Relaxed crystal structures

MnFeP (P63mc), relaxed in r2SCAN:
{"group": "P6_3mc", "cell": {"a": 3.791, "c": 5.787}, "sites": [["Mn", "2a", 0, 0, 0], ["Fe", "2b", "1/3", "2/3", 0.2087], ["P", "2b", "1/3", "2/3", 0.7955]]}
